Relaxed structures from a DFT study of an adlayer of acac on Mo(111)

They can include metastable forms and reference structures, such as a clean host or a free molecule. Learned potentials proposed many of the starting structures, and made any amorphous part.

A slab (C20H28Mo108O8), relaxed in rev-vdW-DF2 with the first 54 atoms held:
164
Lattice="13.3588 0 0 -6.6794 11.5691 0 0 0 30" pbc="T T F"
Mo 0 2.571 6
Mo 4.453 2.571 6
Mo 8.906 2.571 6
Mo -2.226 6.427 6
Mo 2.227 6.427 6
Mo 6.679 6.427 6
Mo -4.453 10.284 6
Mo 0 10.284 6
Mo 4.453 10.284 6
Mo 2.227 1.286 6.909
Mo 6.679 1.286 6.909
Mo 11.132 1.286 6.909
Mo 0 5.142 6.909
Mo 4.453 5.142 6.909
Mo 8.906 5.142 6.909
Mo -2.226 8.998 6.909
Mo 2.226 8.998 6.909
Mo 6.679 8.998 6.909
Mo 0 0 7.818
Mo 4.453 0 7.818
Mo 8.906 0 7.818
Mo -2.227 3.856 7.818
Mo 2.226 3.856 7.818
Mo 6.679 3.856 7.818
Mo -4.453 7.713 7.818
Mo 0 7.713 7.818
Mo 4.453 7.713 7.818
Mo 0 2.571 8.727
Mo 4.453 2.571 8.727
Mo 8.906 2.571 8.727
Mo -2.226 6.427 8.727
Mo 2.227 6.427 8.727
Mo 6.679 6.427 8.727
Mo -4.453 10.284 8.727
Mo 0 10.284 8.727
Mo 4.453 10.284 8.727
Mo 2.227 1.286 9.636
Mo 6.679 1.286 9.636
Mo 11.132 1.286 9.636
Mo 0 5.142 9.636
Mo 4.453 5.142 9.636
Mo 8.906 5.142 9.636
Mo -2.226 8.998 9.636
Mo 2.226 8.998 9.636
Mo 6.679 8.998 9.636
Mo 0 0 10.545
Mo 4.453 0 10.545
Mo 8.906 0 10.545
Mo -2.227 3.856 10.545
Mo 2.226 3.856 10.545
Mo 6.679 3.856 10.545
Mo -4.453 7.713 10.545
Mo 0 7.713 10.545
Mo 4.453 7.713 10.545
Mo 0.004 2.565 11.472
Mo 4.448 2.57 11.47
Mo 8.905 2.563 11.469
Mo -2.23 6.428 11.464
Mo 2.227 6.43 11.465
Mo 6.682 6.425 11.466
Mo -4.455 10.283 11.471
Mo -0.002 10.289 11.473
Mo 4.461 10.285 11.467
Mo 2.222 1.266 12.367
Mo 6.683 1.266 12.37
Mo 11.146 1.285 12.357
Mo 0.008 5.14 12.373
Mo 4.444 5.149 12.375
Mo 8.887 5.124 12.352
Mo -2.227 9.022 12.36
Mo 2.22 9.002 12.383
Mo 6.706 8.99 12.354
Mo 4.45 0.011 13.32
Mo 8.914 0.013 13.297
Mo 6.673 3.839 13.303
Mo 11.115 3.844 13.292
Mo 2.235 3.859 13.313
Mo -4.436 7.704 13.305
Mo -0.022 7.737 13.291
Mo 4.469 7.711 13.289
Mo -6.67 11.567 13.346
Mo -2.222 6.421 14.117
Mo 4.475 10.273 14.127
Mo 8.932 2.534 14.195
Mo -0.026 2.565 14.19
Mo 4.467 2.558 14.17
Mo 6.644 6.439 14.193
Mo 2.241 6.457 14.22
Mo -4.445 10.29 14.219
Mo -0.027 10.3 14.245
Mo 8.846 5.116 15.042
Mo 0.002 5.151 14.999
Mo 2.236 9.017 15.012
Mo 2.217 1.282 15.073
Mo 6.674 1.283 15.116
Mo 11.19 1.279 15.107
Mo 4.448 5.137 15.097
Mo 6.759 8.971 15.069
Mo -2.255 9.05 15.077
Mo 6.672 3.83 15.817
Mo -2.205 3.93 15.841
Mo 2.158 3.879 15.789
Mo -4.357 7.636 15.818
Mo -0.011 7.639 15.818
Mo 4.388 7.757 15.824
Mo 2.297 11.468 15.823
Mo 4.421 0.091 15.96
Mo 6.658 11.506 15.998
O 6.813 2.097 17.047
O 2.062 2.166 17.015
O -2.71 8.248 17.015
O 6.394 9.622 17.038
O 11.566 0.533 17.079
O 5.167 4.471 17.111
O 9.058 5.892 17.054
H 10.111 3.06 17.446
H -0.329 3.3 17.42
H 5.373 6.846 17.445
C -1.665 7.412 17.421
C 0.941 1.569 17.537
C 10.23 5.304 17.507
C 5.213 9.089 17.515
C 3.828 11.264 17.471
C 5.671 1.438 17.59
H 0.125 8.753 17.609
O -3.352 11.202 17.604
C -1.946 6.037 17.723
C 4.071 9.874 17.745
H 8.841 1.108 17.827
C 4.462 3.675 17.971
H 2.697 4.943 17.994
H 0.043 11.162 18.078
C 1.081 0.284 18.152
C 4.674 2.341 18.154
C -0.017 2.541 18.171
C 10.033 3.961 18.157
C 5.363 7.739 18.167
C -0.624 8.137 18.233
C -4.477 10.991 18.198
H -1.164 5.517 18.282
H 3.274 9.378 18.306
C 9.536 0.418 18.381
H -4.85 8.888 18.352
H 9 3.865 18.525
C 6.127 0.372 18.582
H -0.902 2.033 18.568
H 6.35 7.642 18.645
C 3.395 4.428 18.704
H 3.968 1.857 18.831
H -6.424 11.567 18.808
H -0.027 7.452 18.852
H 4.57 7.543 18.901
H -1.08 8.917 18.866
H 2.232 11.285 18.948
H 0.499 3.081 18.988
H 10.746 3.777 18.973
C -4.58 9.731 19.013
H 10.07 1.071 19.095
H -1.419 11.46 19.054
H 3.833 5.24 19.309
H 6.749 0.834 19.373
H 2.809 3.768 19.355
H -3.608 9.487 19.463
H -5.351 9.81 19.792

A slab (C20H28Mo108O8), relaxed in rev-vdW-DF2 with the first 54 atoms held:
164
Lattice="13.3588 0 0 -6.6794 11.5691 0 0 0 30" pbc="T T F"
Mo 0 2.571 6
Mo 4.453 2.571 6
Mo 8.906 2.571 6
Mo -2.226 6.427 6
Mo 2.227 6.427 6
Mo 6.679 6.427 6
Mo -4.453 10.284 6
Mo 0 10.284 6
Mo 4.453 10.284 6
Mo 2.227 1.286 6.909
Mo 6.679 1.286 6.909
Mo 11.132 1.286 6.909
Mo 0 5.142 6.909
Mo 4.453 5.142 6.909
Mo 8.906 5.142 6.909
Mo -2.226 8.998 6.909
Mo 2.226 8.998 6.909
Mo 6.679 8.998 6.909
Mo 0 0 7.818
Mo 4.453 0 7.818
Mo 8.906 0 7.818
Mo -2.227 3.856 7.818
Mo 2.226 3.856 7.818
Mo 6.679 3.856 7.818
Mo -4.453 7.713 7.818
Mo 0 7.713 7.818
Mo 4.453 7.713 7.818
Mo 0 2.571 8.727
Mo 4.453 2.571 8.727
Mo 8.906 2.571 8.727
Mo -2.226 6.427 8.727
Mo 2.227 6.427 8.727
Mo 6.679 6.427 8.727
Mo -4.453 10.284 8.727
Mo 0 10.284 8.727
Mo 4.453 10.284 8.727
Mo 2.227 1.286 9.636
Mo 6.679 1.286 9.636
Mo 11.132 1.286 9.636
Mo 0 5.142 9.636
Mo 4.453 5.142 9.636
Mo 8.906 5.142 9.636
Mo -2.226 8.998 9.636
Mo 2.226 8.998 9.636
Mo 6.679 8.998 9.636
Mo 0 0 10.545
Mo 4.453 0 10.545
Mo 8.906 0 10.545
Mo -2.227 3.856 10.545
Mo 2.226 3.856 10.545
Mo 6.679 3.856 10.545
Mo -4.453 7.713 10.545
Mo 0 7.713 10.545
Mo 4.453 7.713 10.545
Mo 0.004 2.565 11.472
Mo 4.448 2.57 11.47
Mo 8.905 2.562 11.469
Mo -2.23 6.428 11.464
Mo 2.227 6.43 11.465
Mo 6.682 6.425 11.466
Mo -4.455 10.283 11.471
Mo -0.002 10.289 11.473
Mo 4.461 10.285 11.467
Mo 2.223 1.266 12.367
Mo 6.683 1.266 12.37
Mo 11.146 1.284 12.357
Mo 0.008 5.14 12.373
Mo 4.444 5.149 12.375
Mo 8.887 5.124 12.352
Mo -2.227 9.021 12.36
Mo 2.22 9.002 12.382
Mo 6.707 8.99 12.353
Mo 4.45 0.011 13.32
Mo 8.914 0.013 13.296
Mo 6.673 3.839 13.303
Mo 11.115 3.843 13.292
Mo 2.235 3.859 13.313
Mo -4.436 7.704 13.305
Mo -0.022 7.736 13.291
Mo 4.469 7.711 13.289
Mo -6.67 11.567 13.346
Mo -2.223 6.421 14.117
Mo 4.475 10.272 14.127
Mo 8.931 2.534 14.196
Mo -0.026 2.565 14.19
Mo 4.467 2.558 14.17
Mo 6.644 6.439 14.192
Mo 2.241 6.456 14.22
Mo -4.445 10.29 14.219
Mo -0.027 10.3 14.246
Mo 8.846 5.115 15.042
Mo 0.002 5.15 14.999
Mo 2.236 9.016 15.012
Mo 2.217 1.282 15.073
Mo 6.674 1.283 15.116
Mo 11.19 1.278 15.107
Mo 4.448 5.138 15.096
Mo 6.76 8.971 15.068
Mo -2.255 9.05 15.077
Mo 6.671 3.83 15.817
Mo -2.205 3.929 15.841
Mo 2.158 3.879 15.79
Mo -4.357 7.635 15.818
Mo -0.011 7.638 15.818
Mo 4.389 7.757 15.824
Mo 2.298 11.466 15.823
Mo 4.421 0.091 15.961
Mo 6.658 11.505 15.998
O 6.807 2.098 17.047
O 2.058 2.166 17.015
O -2.709 8.244 17.014
O 6.401 9.62 17.037
O 11.564 0.526 17.079
O 5.165 4.474 17.11
O 9.054 5.891 17.055
H 10.108 3.056 17.444
H -0.333 3.3 17.418
H 5.378 6.84 17.441
C -1.665 7.406 17.419
C 0.937 1.569 17.536
C 10.226 5.3 17.508
C 5.223 9.083 17.515
C 3.828 11.252 17.467
C 5.665 1.441 17.591
H 0.123 8.748 17.613
O -3.354 11.203 17.604
C -1.949 6.031 17.721
C 4.077 9.863 17.743
H 8.833 1.089 17.818
C 4.456 3.679 17.967
H 2.691 4.948 17.985
H 0.031 11.162 18.083
C 1.078 0.284 18.152
C 4.667 2.344 18.152
C -0.023 2.54 18.169
C 10.028 3.956 18.156
C 5.378 7.732 18.163
C -0.625 8.129 18.235
C -4.479 10.992 18.198
H -1.168 5.51 18.281
H 3.283 9.363 18.304
C 9.53 0.401 18.374
H -4.846 8.888 18.353
H 8.993 3.859 18.52
C 6.12 0.376 18.585
H -0.908 2.031 18.564
H 6.371 7.633 18.63
C 3.387 4.433 18.696
H 3.959 1.862 18.828
H -6.427 11.566 18.807
H -0.028 7.442 18.851
H 4.594 7.536 18.907
H -1.083 8.906 18.87
H 2.226 11.265 18.938
H 0.491 3.079 18.987
H 10.738 3.773 18.974
C -4.581 9.733 19.015
H 10.057 1.057 19.09
H -1.427 11.47 19.062
H 2.799 3.773 19.345
H 3.824 5.245 19.302
H 6.745 0.839 19.372
H -3.61 9.493 19.468
H -5.355 9.81 19.79

A slab (C20H28Mo108O8), relaxed in rev-vdW-DF2 with the first 54 atoms held:
164
Lattice="13.3588 0 0 -6.6794 11.5691 0 0 0 30" pbc="T T F"
Mo 0 2.571 6
Mo 4.453 2.571 6
Mo 8.906 2.571 6
Mo -2.226 6.427 6
Mo 2.227 6.427 6
Mo 6.679 6.427 6
Mo -4.453 10.284 6
Mo 0 10.284 6
Mo 4.453 10.284 6
Mo 2.227 1.286 6.909
Mo 6.679 1.286 6.909
Mo 11.132 1.286 6.909
Mo 0 5.142 6.909
Mo 4.453 5.142 6.909
Mo 8.906 5.142 6.909
Mo -2.226 8.998 6.909
Mo 2.226 8.998 6.909
Mo 6.679 8.998 6.909
Mo 0 0 7.818
Mo 4.453 0 7.818
Mo 8.906 0 7.818
Mo -2.227 3.856 7.818
Mo 2.226 3.856 7.818
Mo 6.679 3.856 7.818
Mo -4.453 7.713 7.818
Mo 0 7.713 7.818
Mo 4.453 7.713 7.818
Mo 0 2.571 8.727
Mo 4.453 2.571 8.727
Mo 8.906 2.571 8.727
Mo -2.226 6.427 8.727
Mo 2.227 6.427 8.727
Mo 6.679 6.427 8.727
Mo -4.453 10.284 8.727
Mo 0 10.284 8.727
Mo 4.453 10.284 8.727
Mo 2.227 1.286 9.636
Mo 6.679 1.286 9.636
Mo 11.132 1.286 9.636
Mo 0 5.142 9.636
Mo 4.453 5.142 9.636
Mo 8.906 5.142 9.636
Mo -2.226 8.998 9.636
Mo 2.226 8.998 9.636
Mo 6.679 8.998 9.636
Mo 0 0 10.545
Mo 4.453 0 10.545
Mo 8.906 0 10.545
Mo -2.227 3.856 10.545
Mo 2.226 3.856 10.545
Mo 6.679 3.856 10.545
Mo -4.453 7.713 10.545
Mo 0 7.713 10.545
Mo 4.453 7.713 10.545
Mo 0.005 2.565 11.47
Mo 4.449 2.57 11.47
Mo 8.905 2.564 11.468
Mo -2.23 6.427 11.463
Mo 2.227 6.43 11.465
Mo 6.681 6.425 11.465
Mo -4.455 10.284 11.471
Mo -0.002 10.289 11.473
Mo 4.46 10.286 11.467
Mo 2.224 1.266 12.366
Mo 6.684 1.266 12.37
Mo 11.145 1.288 12.356
Mo 0.008 5.139 12.37
Mo 4.445 5.15 12.375
Mo 8.888 5.123 12.356
Mo -2.228 9.023 12.359
Mo 2.219 9.002 12.383
Mo 6.705 8.991 12.354
Mo 4.451 0.012 13.32
Mo 8.914 0.015 13.297
Mo 6.675 3.84 13.306
Mo 11.117 3.845 13.297
Mo 2.238 3.859 13.312
Mo -4.44 7.704 13.303
Mo -0.023 7.734 13.291
Mo 4.468 7.712 13.287
Mo -6.671 11.567 13.345
Mo -2.228 6.429 14.114
Mo 4.471 10.277 14.127
Mo 8.929 2.537 14.201
Mo -0.017 2.558 14.187
Mo 4.469 2.558 14.17
Mo 6.645 6.439 14.191
Mo 2.236 6.454 14.222
Mo -4.446 10.291 14.219
Mo -0.026 10.298 14.248
Mo -0.002 5.138 14.998
Mo 2.233 9.015 15.011
Mo 2.221 1.283 15.074
Mo 6.676 1.282 15.115
Mo 11.189 1.29 15.103
Mo 4.449 5.14 15.095
Mo 8.851 5.118 15.055
Mo -2.256 9.049 15.075
Mo 6.757 8.973 15.069
Mo 6.669 3.83 15.821
Mo -2.205 3.944 15.821
Mo 2.157 3.88 15.789
Mo -4.363 7.645 15.819
Mo -0.011 7.628 15.816
Mo 4.387 7.76 15.821
Mo 2.294 11.469 15.825
Mo 4.42 0.089 15.963
Mo 6.656 11.512 15.998
O 6.786 2.097 17.046
O 2.053 2.169 17.015
O 9.019 5.914 17.049
O -2.708 8.237 17.01
O 6.376 9.63 17.032
O 11.572 0.557 17.078
O 5.162 4.479 17.108
H -0.349 3.299 17.415
C -1.68 7.38 17.412
C 0.932 1.573 17.535
C 10.173 5.288 17.535
H 5.365 6.864 17.46
C 5.189 9.104 17.507
C 3.834 11.295 17.474
C 5.645 1.445 17.597
H 0.105 8.731 17.608
O -3.36 11.205 17.604
H 8.806 1.114 17.743
C -1.987 6.015 17.729
C 4.058 9.907 17.748
H 9.155 3.431 18.018
C 4.447 3.69 17.967
H 2.689 4.968 17.98
H 0.008 11.165 18.094
C 1.072 0.288 18.15
C 4.653 2.356 18.156
C -0.026 2.547 18.17
C 5.336 7.761 18.174
C -0.629 8.092 18.227
C -4.487 10.993 18.194
C 9.512 0.461 18.335
H -1.223 5.497 18.315
H -4.86 8.889 18.337
H 3.255 9.419 18.307
C 9.824 4.167 18.495
C 6.101 0.384 18.594
H -0.903 2.039 18.582
C 3.381 4.452 18.693
H 6.314 7.674 18.673
H 0.246 0 18.806
H 3.942 1.878 18.833
H -0.021 7.396 18.822
H 10.723 3.651 18.865
H 4.53 7.567 18.895
H -1.083 8.854 18.882
H 2.217 11.34 18.926
H 10.016 1.167 19.018
H 0.496 3.097 18.975
C -4.592 9.73 19.003
H -1.445 11.482 19.076
H 2.79 3.797 19.344
H 3.822 5.263 19.297
H 6.73 0.849 19.377
H 9.287 4.579 19.37
H -3.621 9.484 19.455
H -5.366 9.804 19.779

A slab (C20H28Mo108O8), relaxed in rev-vdW-DF2 with the first 54 atoms held:
164
Lattice="13.3588 0 0 -6.6794 11.5691 0 0 0 30" pbc="T T F"
Mo 0 2.571 6
Mo 4.453 2.571 6
Mo 8.906 2.571 6
Mo -2.226 6.427 6
Mo 2.227 6.427 6
Mo 6.679 6.427 6
Mo -4.453 10.284 6
Mo 0 10.284 6
Mo 4.453 10.284 6
Mo 2.227 1.286 6.909
Mo 6.679 1.286 6.909
Mo 11.132 1.286 6.909
Mo 0 5.142 6.909
Mo 4.453 5.142 6.909
Mo 8.906 5.142 6.909
Mo -2.226 8.998 6.909
Mo 2.226 8.998 6.909
Mo 6.679 8.998 6.909
Mo 0 0 7.818
Mo 4.453 0 7.818
Mo 8.906 0 7.818
Mo -2.227 3.856 7.818
Mo 2.226 3.856 7.818
Mo 6.679 3.856 7.818
Mo -4.453 7.713 7.818
Mo 0 7.713 7.818
Mo 4.453 7.713 7.818
Mo 0 2.571 8.727
Mo 4.453 2.571 8.727
Mo 8.906 2.571 8.727
Mo -2.226 6.427 8.727
Mo 2.227 6.427 8.727
Mo 6.679 6.427 8.727
Mo -4.453 10.284 8.727
Mo 0 10.284 8.727
Mo 4.453 10.284 8.727
Mo 2.227 1.286 9.636
Mo 6.679 1.286 9.636
Mo 11.132 1.286 9.636
Mo 0 5.142 9.636
Mo 4.453 5.142 9.636
Mo 8.906 5.142 9.636
Mo -2.226 8.998 9.636
Mo 2.226 8.998 9.636
Mo 6.679 8.998 9.636
Mo 0 0 10.545
Mo 4.453 0 10.545
Mo 8.906 0 10.545
Mo -2.227 3.856 10.545
Mo 2.226 3.856 10.545
Mo 6.679 3.856 10.545
Mo -4.453 7.713 10.545
Mo 0 7.713 10.545
Mo 4.453 7.713 10.545
Mo -0.002 2.566 11.473
Mo 4.448 2.566 11.468
Mo 8.906 2.561 11.475
Mo -2.232 6.424 11.463
Mo 2.228 6.432 11.461
Mo 6.686 6.429 11.468
Mo -4.458 10.281 11.47
Mo 0.002 10.289 11.472
Mo 4.462 10.293 11.471
Mo -2.223 9.014 12.349
Mo 2.219 1.264 12.366
Mo 6.682 1.269 12.377
Mo 11.139 1.292 12.367
Mo 0.006 5.137 12.37
Mo 4.458 5.139 12.392
Mo 8.884 5.122 12.362
Mo 2.231 9.008 12.378
Mo 6.707 8.991 12.36
Mo 0.005 0.004 13.35
Mo 4.451 0.005 13.294
Mo 8.914 0.025 13.309
Mo 2.227 3.847 13.297
Mo 6.685 3.828 13.293
Mo 11.099 3.843 13.295
Mo -4.436 7.7 13.307
Mo -0.01 7.735 13.288
Mo 4.479 7.73 13.285
Mo -2.217 6.409 14.116
Mo 4.477 10.287 14.137
Mo 8.898 2.545 14.238
Mo -0.022 2.564 14.196
Mo 4.474 2.553 14.176
Mo 6.656 6.43 14.205
Mo 2.23 6.468 14.193
Mo -4.456 10.29 14.212
Mo -0.003 10.292 14.238
Mo 4.441 5.12 15.017
Mo 0.011 5.157 14.993
Mo -2.233 9.036 15.048
Mo 2.242 9.011 15.013
Mo 2.214 1.286 15.069
Mo 6.636 1.266 15.133
Mo 11.19 1.289 15.123
Mo 8.819 5.126 15.076
Mo 6.771 8.982 15.075
Mo -2.19 3.933 15.834
Mo 2.236 3.903 15.761
Mo -4.336 7.633 15.823
Mo -0.003 7.639 15.821
Mo 4.387 7.72 15.807
Mo 2.287 11.472 15.839
Mo 6.613 3.838 15.918
Mo -2.309 11.513 15.877
Mo -6.658 11.542 16.023
O 2.24 2.195 17.019
O 9.197 5.915 17.047
O -2.713 8.321 17.016
O 6.372 9.665 17.025
O 11.605 0.595 17.11
O 6.457 2.125 17.16
H -0.189 3.361 17.374
H 5.416 6.887 17.42
C 1.07 1.611 17.486
H 10.227 3.114 17.499
C -2.961 5.353 17.479
C -1.649 7.544 17.463
H 0.156 8.881 17.531
C 5.178 9.132 17.478
C 3.854 11.334 17.469
O -3.261 11.242 17.615
H 8.778 1.104 17.657
C -1.828 6.165 17.744
C 4.054 9.939 17.731
O 6.642 4.793 17.782
C 1.174 0.334 18.148
C 0.138 2.608 18.125
C 5.335 7.791 18.134
C 10.232 4.037 18.19
C -0.6 8.33 18.205
C -4.416 11.027 18.199
H -0.099 11.387 18.21
C 9.497 0.488 18.292
H -1.017 5.686 18.298
H -4.81 8.927 18.325
H 3.245 9.449 18.279
C 6.424 1.936 18.455
H -0.745 2.115 18.547
H 6.308 7.731 18.643
H 9.239 3.963 18.66
H 0.339 0.078 18.805
H 4.522 7.568 18.84
H -1.061 9.163 18.76
C 6.17 0.544 18.932
H 0.685 3.148 18.922
H 11.017 3.861 18.938
H -0.013 7.7 18.889
H 2.214 11.368 18.897
H 5.083 0.362 18.983
H 9.957 1.241 18.954
C 6.749 4.343 18.984
C -4.536 9.762 18.998
C 6.612 2.991 19.346
H -3.573 9.5 19.456
H 7.8 6.065 19.695
H -5.316 9.843 19.767
H 6.599 0.375 19.93
C 7.023 5.371 20.051
H 6.115 5.963 20.251
H 6.643 2.745 20.407
H 7.345 4.909 20.993

A slab (C25H35Mo108O10), relaxed in rev-vdW-DF2 with the first 54 atoms held:
178
Lattice="13.3588 0 0 -6.6794 11.5691 0 0 0 30" pbc="T T F"
Mo 0 2.571 6
Mo 4.453 2.571 6
Mo 8.906 2.571 6
Mo -2.226 6.427 6
Mo 2.227 6.427 6
Mo 6.679 6.427 6
Mo -4.453 10.284 6
Mo 0 10.284 6
Mo 4.453 10.284 6
Mo 2.227 1.286 6.909
Mo 6.679 1.286 6.909
Mo 11.132 1.286 6.909
Mo 0 5.142 6.909
Mo 4.453 5.142 6.909
Mo 8.906 5.142 6.909
Mo -2.226 8.998 6.909
Mo 2.226 8.998 6.909
Mo 6.679 8.998 6.909
Mo 0 0 7.818
Mo 4.453 0 7.818
Mo 8.906 0 7.818
Mo -2.227 3.856 7.818
Mo 2.226 3.856 7.818
Mo 6.679 3.856 7.818
Mo -4.453 7.713 7.818
Mo 0 7.713 7.818
Mo 4.453 7.713 7.818
Mo 0 2.571 8.727
Mo 4.453 2.571 8.727
Mo 8.906 2.571 8.727
Mo -2.226 6.427 8.727
Mo 2.227 6.427 8.727
Mo 6.679 6.427 8.727
Mo -4.453 10.284 8.727
Mo 0 10.284 8.727
Mo 4.453 10.284 8.727
Mo 2.227 1.286 9.636
Mo 6.679 1.286 9.636
Mo 11.132 1.286 9.636
Mo 0 5.142 9.636
Mo 4.453 5.142 9.636
Mo 8.906 5.142 9.636
Mo -2.226 8.998 9.636
Mo 2.226 8.998 9.636
Mo 6.679 8.998 9.636
Mo 0 0 10.545
Mo 4.453 0 10.545
Mo 8.906 0 10.545
Mo -2.227 3.856 10.545
Mo 2.226 3.856 10.545
Mo 6.679 3.856 10.545
Mo -4.453 7.713 10.545
Mo 0 7.713 10.545
Mo 4.453 7.713 10.545
Mo 0.002 2.572 11.464
Mo 4.45 2.563 11.467
Mo 8.901 2.567 11.47
Mo -2.226 6.425 11.465
Mo 2.227 6.435 11.465
Mo 6.677 6.421 11.467
Mo -4.459 10.278 11.465
Mo 0.005 10.287 11.473
Mo 4.458 10.283 11.467
Mo -2.222 9.01 12.347
Mo 6.688 8.98 12.346
Mo 2.223 1.262 12.357
Mo 6.676 1.265 12.38
Mo 11.138 1.29 12.359
Mo 0.018 5.144 12.376
Mo 4.453 5.125 12.374
Mo 8.886 5.119 12.357
Mo 2.233 9 12.39
Mo 8.911 0.045 13.286
Mo 6.663 3.827 13.307
Mo 11.109 3.847 13.28
Mo 2.242 3.854 13.28
Mo -0.009 7.746 13.3
Mo 4.467 7.697 13.305
Mo 8.915 7.69 13.296
Mo -6.662 11.567 13.327
Mo -2.23 11.556 13.298
Mo -2.204 6.432 14.127
Mo 4.493 10.289 14.129
Mo 8.904 2.541 14.229
Mo -0.014 2.552 14.172
Mo 4.465 2.556 14.184
Mo 2.231 6.406 14.221
Mo 6.645 6.409 14.195
Mo -4.463 10.283 14.174
Mo -0.026 10.269 14.247
Mo -0.031 5.132 15.022
Mo 2.244 9.146 15.024
Mo 6.633 1.246 15.128
Mo 2.207 1.258 15.069
Mo 11.216 1.287 15.098
Mo 4.482 5.078 15.143
Mo 8.842 5.112 15.057
Mo 6.718 8.949 15.068
Mo -2.266 9.019 15.066
Mo -2.188 3.93 15.83
Mo 2.164 3.871 15.787
Mo 8.963 7.601 15.789
Mo 4.405 7.731 15.812
Mo 2.344 11.47 15.844
Mo 6.686 3.792 15.932
Mo -2.3 11.518 15.885
Mo -0.031 7.577 15.973
Mo -6.627 11.524 15.983
O 2.174 7.417 16.257
O 2.218 2.143 17.023
O 9.248 5.904 17.025
O -2.922 8.413 17.003
O 6.593 9.661 17.023
O 11.644 0.509 17.051
O 4.309 5.929 17.073
O 6.566 2.086 17.184
H -0.197 3.286 17.435
C -2.857 5.414 17.418
C 1.52 6.807 17.392
C 3.936 11.183 17.414
C 1.063 1.533 17.488
C 3.341 5.047 17.515
C 1.942 5.385 17.5
C -1.799 7.745 17.477
H 10.38 3.17 17.585
C 5.475 9.096 17.603
C -1.816 6.352 17.734
H -0.092 9.129 17.673
O -3.166 11.299 17.676
H 8.916 0.983 17.776
O 6.905 4.724 17.786
C 4.289 9.82 17.765
C 0.096 2.485 18.145
H 4.601 3.388 18.145
H 6.47 7.231 18.087
C 1.239 0.286 18.194
C 10.418 4.139 18.217
H 0.067 11.342 18.245
C 9.629 0.3 18.335
H 1.365 4.843 18.26
C -0.928 8.676 18.279
C -4.283 11.093 18.336
H -0.998 5.975 18.353
H 3.557 9.324 18.4
C 6.667 1.892 18.478
H -0.803 1.958 18.48
C 3.85 4.075 18.553
C 5.868 8.01 18.579
H 1.691 8.611 18.643
H -1.542 9.542 18.563
C 1.867 7.528 18.686
H 0.411 0.005 18.849
H 9.47 4.061 18.77
H -4.213 9.002 18.813
H -2.094 4.019 18.905
H 2.924 7.343 18.947
H 2.342 11.151 18.902
H 5.279 0.378 19.022
C 6.372 0.516 18.968
H 10.133 0.986 19.039
H 0.586 2.955 19.02
H 3.032 3.469 18.959
C 7.1 4.284 18.977
H 4.991 7.526 19.029
H -0.503 8.206 19.171
C 6.987 2.931 19.348
C -4.26 9.971 19.335
H 4.313 4.648 19.378
H 6.474 8.458 19.388
H 1.262 7.113 19.507
H 8.133 6.046 19.622
H 6.803 0.334 19.962
C 7.413 5.319 20.026
H -5.144 9.993 19.984
H -3.357 10.045 19.962
H 6.497 5.876 20.281
H 7.104 2.679 20.403
H 7.811 4.866 20.943
